Relaxed structures from a DFT study of Zn on Ga's site at the Ga core of the 90° Shockley partial in GaAs (F-43m)

They can include metastable forms and reference structures, such as a clean host or a free molecule. Learned potentials proposed many of the starting structures, and made any amorphous part.

The defect in the dipole's cell (As288Ga287Zn, charge -1), relaxed in r2SCAN:
576
Lattice="19.6274 -19.6999 0.0151 21.968 19.6999 -0.0305 0 0 16.0337" pbc="T T T"
Ga 22.726 -16 0.009
As 15.682 -13.53 0.01
As 22.625 -13.541 0.007
Ga 18.005 -12.708 0.011
As 10.983 -10.242 0.022
As 17.971 -10.249 0.008
Ga 20.291 -9.434 0.006
As 20.326 -6.975 0.006
As 27.202 -6.99 -0.001
Ga 22.642 -6.152 0.002
Ga 29.505 -6.202 0.018
Ga 8.583 -6.075 0.021
Ga 15.702 -6.134 0.001
As 22.766 -3.692 0
As 29.562 -3.743 0.012
As 8.527 -3.638 0.025
Ga 3.811 -2.869 0.015
Ga 18.182 -2.873 0
Ga 25.084 -2.862 -0.007
As 18.53 -0.428 0
Ga 1.108 0.413 0.022
Ga 7.921 0.413 0.05
As 35.445 2.829 0.004
As 21.139 2.868 -0.005
Ga 16.633 3.742 -0.002
Ga 23.467 3.707 -0.007
Ga 37.759 3.713 -0.012
As 30.603 6.112 0.031
As 16.708 6.18 0.004
As 23.579 6.161 -0.003
Ga 19 6.987 -0.003
Ga 25.908 6.977 0.002
Ga 32.94 6.972 0
As 12.133 9.408 -0.014
As 19.021 9.435 0.002
As 25.944 9.436 -0.001
Ga 14.428 10.202 0.025
Ga 21.318 10.263 -0.006
Ga 28.269 10.266 0.011
As 21.278 12.719 -0.009
As 28.245 12.723 -0.004
Ga 16.686 13.463 -0.009
Ga 23.582 13.544 -0.012
As 23.47 15.999 -0.021
Ga 18.848 16.799 -0.02
As 3.446 -0.416 0.076
Ga 30.586 3.627 0.085
As 14.403 12.642 0.068
Ga 31.871 -3.015 0.215
Ga 13.868 0.596 0.263
As 32.428 -0.625 0.723
Ga 11.604 0.59 1.266
As 34.721 -0.615 1.742
As 12.258 -3.571 1.841
As 28.79 -0.473 1.948
Ga 24.324 0.428 1.932
As 10.969 2.925 1.892
Ga 8.704 7.008 1.943
As 16.983 -16.816 2.011
Ga 19.289 -15.986 2.015
As 19.172 -13.534 2.012
As 26.044 -13.504 1.989
Ga 14.475 -12.738 2.016
Ga 21.479 -12.716 2.009
As 14.468 -10.259 2.009
As 21.442 -10.261 2.007
As 28.306 -10.259 1.988
Ga 30.615 -9.512 2
Ga 9.821 -9.367 2.029
Ga 16.803 -9.43 2.015
Ga 23.743 -9.434 2.006
As 30.605 -7.083 2.007
As 16.843 -6.964 2.019
As 23.771 -6.981 2.005
As 9.838 -6.881 2.01
Ga 19.178 -6.152 2.012
Ga 26.074 -6.174 2
Ga 12.198 -6.025 1.956
As 5.017 -3.667 2.032
As 19.309 -3.692 2.016
As 26.168 -3.716 1.997
Ga 35.105 -3.034 2.008
Ga 21.642 -2.859 2.001
Ga 28.47 -2.931 2.012
Ga 7.349 -2.806 2.035
Ga 14.665 -2.837 1.993
As 21.971 -0.41 1.983
Ga 17.485 0.401 2.029
Ga 39.272 0.431 1.972
As 4.238 2.868 1.998
As 17.712 2.861 2.002
As 24.635 2.874 1.987
Ga 34.156 3.581 2.009
Ga 20.012 3.694 2.002
Ga 27.007 3.675 1.997
Ga 6.491 3.755 1.959
Ga 13.209 3.809 1.964
As 27.089 6.143 2
As 34.102 6.08 1.995
As 13.269 6.231 1.999
As 20.125 6.15 2.002
Ga 15.571 6.979 2.008
Ga 22.431 6.986 2.002
Ga 29.437 6.954 2.041
As 15.58 9.416 2.025
As 22.47 9.444 2.001
As 29.467 9.439 2.014
Ga 17.868 10.238 2.007
Ga 24.784 10.273 2.001
As 17.83 12.686 2.007
As 24.759 12.732 1.997
Ga 20.114 13.522 1.996
Ga 27.079 13.574 1.999
As 20.002 15.976 1.984
Ga 22.283 16.815 1.981
As 21.956 19.272 1.985
Ga 32.89 -6.304 2.115
As 15.201 -0.417 2.055
Ga 4.655 0.417 2.063
As 31.708 2.776 2.138
As 32.854 -3.872 2.239
As 7.03 -0.344 2.19
Ga 31.034 0.401 2.453
As 11.75 -0.365 3.615
Ga 11.227 -2.769 3.894
As 38.073 -0.43 3.914
Ga 27.645 0.408 3.903
Ga 35.692 0.417 3.88
Ga 9.86 3.795 3.916
As 9.844 6.229 3.94
As 20.44 -16.826 4.018
Ga 22.735 -15.999 4.019
As 15.678 -13.542 4.015
As 22.62 -13.547 4.014
Ga 18.003 -12.718 4.014
Ga 24.911 -12.723 4.007
As 10.984 -10.255 4.025
As 17.974 -10.26 4.013
As 24.866 -10.276 4.008
Ga 27.161 -9.48 3.997
Ga 13.311 -9.386 4.01
Ga 20.293 -9.441 4.011
As 20.331 -6.984 4.01
As 27.159 -7.045 4.005
As 13.332 -6.906 3.988
Ga 29.467 -6.335 4.011
Ga 22.642 -6.154 4.007
Ga 15.686 -6.11 4.025
Ga 8.683 -5.99 4.019
As 29.461 -3.919 4
As 36.234 -3.769 4.032
As 22.763 -3.698 4.002
As 15.794 -3.646 4.035
As 8.707 -3.487 4.02
Ga 3.781 -2.88 4.019
Ga 18.166 -2.853 4.021
Ga 25.075 -2.874 3.998
As 3.442 -0.424 4.016
As 25.347 -0.42 3.973
Ga 1.128 0.419 3.995
Ga 14.043 0.386 4.036
Ga 20.867 0.419 4.022
As 28.148 2.832 4.024
As 14.283 2.863 3.954
As 21.153 2.871 4.002
As 35.416 2.86 3.996
As 7.574 2.994 3.986
Ga 16.575 3.677 3.999
Ga 23.483 3.704 3.995
Ga 37.756 3.701 3.978
As 16.679 6.134 4.011
As 23.595 6.165 4
Ga 12.135 7.01 4
Ga 18.977 6.958 4.005
Ga 25.925 6.992 4.001
Ga 32.942 6.954 4.009
As 12.128 9.439 4.008
As 19.009 9.411 4.007
As 25.971 9.461 4.001
Ga 14.436 10.19 4.037
Ga 21.305 10.249 4.005
Ga 28.303 10.31 4.009
As 21.269 12.705 4.001
As 28.31 12.791 3.998
Ga 16.686 13.48 4.019
Ga 23.571 13.532 3.997
As 23.45 15.986 3.99
Ga 18.849 16.818 3.981
As 18.521 -0.408 4.072
Ga 30.569 3.618 4.132
As 30.597 6.103 4.073
As 14.421 12.62 4.078
Ga 31.669 -3.043 4.242
Ga 8.065 0.598 4.276
As 31.155 -0.638 4.769
Ga 10.307 0.586 5.315
As 28.852 -0.62 5.762
As 34.775 -0.479 5.928
Ga 39.25 0.419 5.929
As 10.937 2.915 5.9
As 16.96 -16.826 6.016
Ga 19.275 -15.999 6.02
As 19.163 -13.543 6.021
As 26.044 -13.508 6.024
Ga 14.513 -12.701 6.021
Ga 21.472 -12.726 6.019
As 21.434 -10.27 6.017
As 28.308 -10.262 6.001
As 14.49 -10.238 6.009
Ga 30.609 -9.488 6.029
Ga 9.822 -9.383 6.03
Ga 16.821 -9.425 6.017
Ga 23.734 -9.444 6.009
As 30.603 -7.056 6.038
As 16.862 -6.967 6.012
As 23.757 -6.994 6.012
As 9.832 -6.895 6.027
Ga 19.193 -6.153 6.014
Ga 26.061 -6.203 6.01
Ga 12.183 -6.049 6.007
As 26.129 -3.756 6.01
As 5.003 -3.698 6.015
As 19.326 -3.698 6.01
As 12.233 -3.564 6.009
Ga 28.427 -3.025 5.985
Ga 21.657 -2.864 6.01
Ga 35.077 -2.944 6.018
Ga 7.318 -2.817 6.004
As 21.988 -0.417 6.017
Ga 24.304 0.44 5.997
As 4.235 2.873 6.012
As 17.693 2.861 6.01
As 24.619 2.885 6.008
Ga 6.502 3.749 6.016
Ga 13.227 3.703 5.967
Ga 20.008 3.684 6.004
Ga 26.975 3.703 6.001
Ga 34.235 3.695 6.038
As 20.121 6.145 6.008
As 13.254 6.156 5.989
As 27.078 6.163 6.014
As 34.156 6.157 6.011
Ga 8.709 6.997 5.961
Ga 15.551 6.952 6.016
Ga 22.431 6.976 6.004
Ga 29.422 6.981 6.049
As 15.572 9.396 6.038
As 22.468 9.434 6.006
As 29.459 9.456 6.022
Ga 17.865 10.217 6.011
Ga 24.784 10.26 6.005
As 17.837 12.665 6.01
As 24.752 12.718 6
Ga 20.114 13.528 6.003
Ga 27.071 13.549 5.996
As 20.002 15.986 5.991
Ga 22.286 16.824 5.992
As 21.973 19.284 5.965
Ga 32.897 -6.293 6.092
Ga 14.645 -2.787 6.055
As 6.751 -0.406 6.092
Ga 4.472 0.408 6.053
Ga 17.318 0.414 6.069
As 32.866 -3.858 6.172
As 14.925 -0.334 6.192
As 31.908 2.827 6.152
Ga 32.549 0.445 6.459
As 10.201 -0.389 7.634
Ga 10.822 -2.777 7.915
As 25.507 -0.419 7.938
Ga 27.898 0.421 7.898
Ga 35.928 0.393 7.884
Ga 9.873 3.762 7.921
As 20.432 -16.828 8.027
Ga 22.726 -16.001 8.026
As 15.683 -13.534 8.028
As 22.625 -13.542 8.023
Ga 18.006 -12.711 8.028
Ga 24.907 -12.682 8.015
As 17.974 -10.253 8.025
As 10.983 -10.246 8.039
As 24.879 -10.237 8.015
Ga 13.319 -9.412 8.016
Ga 20.293 -9.436 8.022
Ga 27.182 -9.439 8.004
As 20.331 -6.977 8.023
As 27.202 -6.99 8.015
As 13.359 -6.942 7.992
Ga 22.645 -6.152 8.019
Ga 29.505 -6.202 8.035
Ga 8.604 -6.11 8.036
Ga 15.708 -6.14 8.017
As 36.224 -3.796 8.005
As 8.506 -3.656 8.036
As 15.838 -3.684 8.012
As 22.771 -3.692 8.017
As 29.562 -3.744 8.029
Ga 3.816 -2.867 8.033
Ga 18.195 -2.871 8.017
Ga 25.087 -2.862 8.01
As 18.532 -0.425 8.016
As 38.223 -0.437 7.966
Ga 1.107 0.413 8.038
Ga 20.851 0.42 8
As 35.445 2.829 8.021
As 7.628 2.874 7.998
As 21.14 2.87 8.012
As 28.185 2.86 7.983
As 14.355 2.994 8.006
Ga 16.636 3.744 8.015
Ga 23.469 3.709 8.01
Ga 37.759 3.71 8.005
As 30.603 6.111 8.048
As 9.839 6.199 7.96
As 16.708 6.181 8.021
As 23.582 6.164 8.014
Ga 12.137 6.972 7.991
Ga 19.001 6.988 8.014
Ga 25.911 6.98 8.019
Ga 32.941 6.967 8.017
As 12.132 9.406 8.003
As 19.022 9.436 8.019
As 25.948 9.44 8.016
Ga 14.427 10.2 8.042
Ga 21.319 10.264 8.011
Ga 28.276 10.268 8.028
As 21.28 12.719 8.007
As 28.25 12.73 8.012
Ga 16.685 13.462 8.008
Ga 23.585 13.544 8.005
As 23.474 15.999 7.996
Ga 18.846 16.798 7.997
As 3.447 -0.417 8.094
Ga 7.909 0.389 8.073
Ga 30.586 3.626 8.102
As 14.402 12.641 8.085
Ga 31.871 -3.015 8.232
Ga 13.883 0.609 8.286
As 32.427 -0.626 8.74
Ga 11.64 0.597 9.331
As 34.721 -0.615 9.76
As 12.245 -3.564 9.869
Ga 24.326 0.428 9.949
As 10.968 2.927 9.91
As 16.983 -16.817 10.029
Ga 19.29 -15.987 10.032
As 19.173 -13.535 10.029
As 26.045 -13.508 10.003
Ga 14.476 -12.742 10.032
Ga 21.479 -12.717 10.026
As 14.471 -10.264 10.025
As 21.442 -10.262 10.024
As 28.305 -10.259 10.003
Ga 30.614 -9.512 10.017
Ga 9.822 -9.378 10.049
Ga 16.806 -9.433 10.03
Ga 23.743 -9.434 10.022
As 30.605 -7.083 10.024
As 16.847 -6.967 10.034
As 23.772 -6.981 10.022
As 9.833 -6.889 10.039
Ga 19.182 -6.154 10.027
Ga 26.075 -6.174 10.017
Ga 12.187 -6.045 9.964
As 5.029 -3.667 10.047
As 19.316 -3.693 10.03
As 26.169 -3.716 10.015
Ga 35.104 -3.035 10.025
Ga 21.648 -2.858 10.016
Ga 28.471 -2.931 10.03
Ga 14.689 -2.815 9.997
As 28.79 -0.473 9.965
As 21.973 -0.409 10
Ga 17.496 0.405 10.048
Ga 39.272 0.431 9.988
As 4.239 2.868 10.015
As 17.714 2.865 10.02
As 24.636 2.875 10.004
Ga 34.156 3.58 10.026
Ga 6.495 3.749 9.977
Ga 20.015 3.696 10.02
Ga 27.008 3.675 10.014
Ga 13.21 3.811 9.986
As 27.089 6.143 10.017
As 34.102 6.079 10.013
As 13.268 6.233 10.017
As 20.127 6.152 10.019
Ga 8.703 7.009 9.959
Ga 15.571 6.979 10.026
Ga 22.433 6.988 10.019
As 15.579 9.416 10.042
As 22.472 9.446 10.018
As 29.465 9.438 10.033
Ga 17.868 10.237 10.024
Ga 24.787 10.275 10.019
As 17.829 12.686 10.023
As 24.763 12.735 10.013
Ga 20.114 13.522 10.013
Ga 27.084 13.573 10.022
As 20.002 15.976 10
Ga 22.283 16.815 9.997
As 21.955 19.272 10.001
Ga 32.889 -6.305 10.131
Ga 7.359 -2.795 10.095
As 15.208 -0.402 10.078
Ga 4.653 0.417 10.083
Ga 29.437 6.953 10.059
As 7.035 -0.339 10.222
As 31.708 2.776 10.155
As 32.853 -3.872 10.256
Ga 31.034 0.401 10.47
As 11.743 -0.361 11.664
As 38.074 -0.43 11.931
Ga 27.645 0.409 11.92
Ga 35.692 0.418 11.897
Ga 9.856 3.801 11.937
As 20.44 -16.825 12.034
Ga 22.734 -15.998 12.038
As 15.678 -13.542 12.032
As 22.62 -13.546 12.03
Ga 18.003 -12.718 12.031
Ga 24.911 -12.722 12.022
As 10.984 -10.254 12.047
As 17.974 -10.26 12.03
As 24.866 -10.275 12.023
Ga 27.161 -9.48 12.014
Ga 13.31 -9.383 12.02
Ga 20.293 -9.441 12.027
As 20.331 -6.984 12.027
As 27.159 -7.045 12.022
As 13.331 -6.902 12
Ga 29.467 -6.335 12.028
Ga 22.642 -6.154 12.023
Ga 15.685 -6.109 12.034
As 29.461 -3.919 12.018
As 36.234 -3.768 12.048
As 22.763 -3.698 12.02
As 15.795 -3.645 12.042
Ga 3.784 -2.88 12.039
Ga 18.167 -2.853 12.029
Ga 25.075 -2.874 12.015
Ga 11.23 -2.765 11.954
As 3.441 -0.424 12.033
As 25.347 -0.42 11.99
Ga 1.128 0.419 12.01
Ga 20.87 0.419 12.038
As 28.148 2.832 12.041
As 14.283 2.863 11.974
As 21.153 2.871 12.019
As 35.416 2.86 12.013
As 7.572 2.996 12.005
Ga 16.575 3.677 12.019
Ga 23.483 3.704 12.012
Ga 37.756 3.701 11.995
As 16.679 6.134 12.028
As 9.843 6.234 11.955
As 23.595 6.166 12.017
Ga 12.135 7.012 12.019
Ga 18.977 6.958 12.022
Ga 25.925 6.993 12.019
Ga 32.942 6.956 12.027
As 12.128 9.441 12.025
As 19.009 9.411 12.023
As 25.971 9.461 12.019
Ga 21.306 10.25 12.022
Ga 28.303 10.311 12.03
As 21.27 12.705 12.017
As 28.311 12.792 12.021
Ga 16.686 13.48 12.035
Ga 23.572 13.532 12.014
As 23.452 15.986 12.003
Ga 18.849 16.818 11.997
Ga 8.683 -5.988 12.056
As 8.71 -3.486 12.064
As 18.525 -0.409 12.091
Ga 14.044 0.385 12.067
Ga 30.569 3.618 12.15
As 30.597 6.103 12.091
Ga 14.437 10.191 12.054
As 14.421 12.621 12.095
Ga 31.669 -3.043 12.26
Ga 8.081 0.604 12.312
As 31.155 -0.638 12.787
Ga 10.308 0.595 13.387
As 28.851 -0.62 13.779
As 34.776 -0.479 13.945
Ga 39.251 0.419 13.945
As 10.938 2.931 13.915
As 16.96 -16.825 14.033
Ga 19.275 -15.998 14.037
As 19.163 -13.542 14.039
As 26.043 -13.501 14.039
Ga 14.511 -12.696 14.036
Ga 21.472 -12.725 14.036
As 21.433 -10.269 14.035
As 28.308 -10.26 14.018
As 14.487 -10.232 14.024
Ga 30.609 -9.487 14.046
Ga 16.819 -9.42 14.032
Ga 23.734 -9.444 14.026
As 16.857 -6.963 14.027
As 23.757 -6.994 14.03
Ga 19.188 -6.152 14.029
Ga 26.06 -6.203 14.027
Ga 12.192 -6.017 14.017
As 26.128 -3.756 14.028
As 4.997 -3.696 14.031
As 19.319 -3.697 14.026
As 12.242 -3.555 14.043
Ga 28.426 -3.025 14.002
Ga 21.652 -2.865 14.026
Ga 35.078 -2.943 14.035
As 21.987 -0.417 14.034
Ga 24.303 0.439 14.014
As 4.234 2.874 14.029
As 17.692 2.858 14.027
As 24.619 2.884 14.025
Ga 13.229 3.709 13.987
Ga 20.007 3.683 14.02
Ga 26.975 3.703 14.018
Ga 6.498 3.758 14.033
As 20.12 6.144 14.025
As 13.257 6.16 14.007
As 27.078 6.163 14.031
As 34.156 6.158 14.029
Ga 8.709 6.999 13.979
Ga 15.552 6.955 14.034
Ga 22.43 6.975 14.021
As 22.467 9.433 14.023
As 29.461 9.458 14.041
Ga 17.866 10.219 14.028
Ga 24.782 10.259 14.022
As 17.838 12.666 14.027
As 24.75 12.717 14.016
Ga 20.115 13.528 14.019
Ga 27.067 13.552 14.019
As 20.003 15.987 14.006
Ga 22.287 16.825 14.007
As 21.974 19.285 13.981
Ga 9.822 -9.368 14.05
As 30.603 -7.055 14.055
As 9.838 -6.883 14.058
Ga 32.898 -6.292 14.109
Ga 7.315 -2.821 14.067
Ga 14.626 -2.806 14.059
As 6.748 -0.404 14.113
Ga 4.476 0.408 14.069
Ga 17.315 0.41 14.087
Ga 34.235 3.697 14.055
Ga 29.422 6.983 14.066
As 15.573 9.398 14.055
As 32.866 -3.857 14.189
As 14.931 -0.349 14.211
As 31.908 2.828 14.169
Ga 32.55 0.446 14.476
As 10.161 -0.417 15.648
Zn 10.838 -2.784 15.94
Ga 27.897 0.421 15.915
Ga 35.929 0.393 15.9
Ga 9.872 3.767 15.94
As 20.432 -16.827 16.044
Ga 24.907 -12.68 16.032
As 24.879 -10.236 16.033
Ga 13.318 -9.401 16.032
Ga 27.183 -9.439 16.022
As 13.355 -6.935 16.008
As 36.226 -3.795 16.022
As 15.829 -3.681 16.029
As 25.506 -0.42 15.955
As 38.224 -0.436 15.983
Ga 20.847 0.418 16.017
As 7.622 2.89 16.014
As 28.185 2.86 16
As 14.355 2.984 16.021
As 9.84 6.204 15.977
Ga 12.137 6.975 16.008
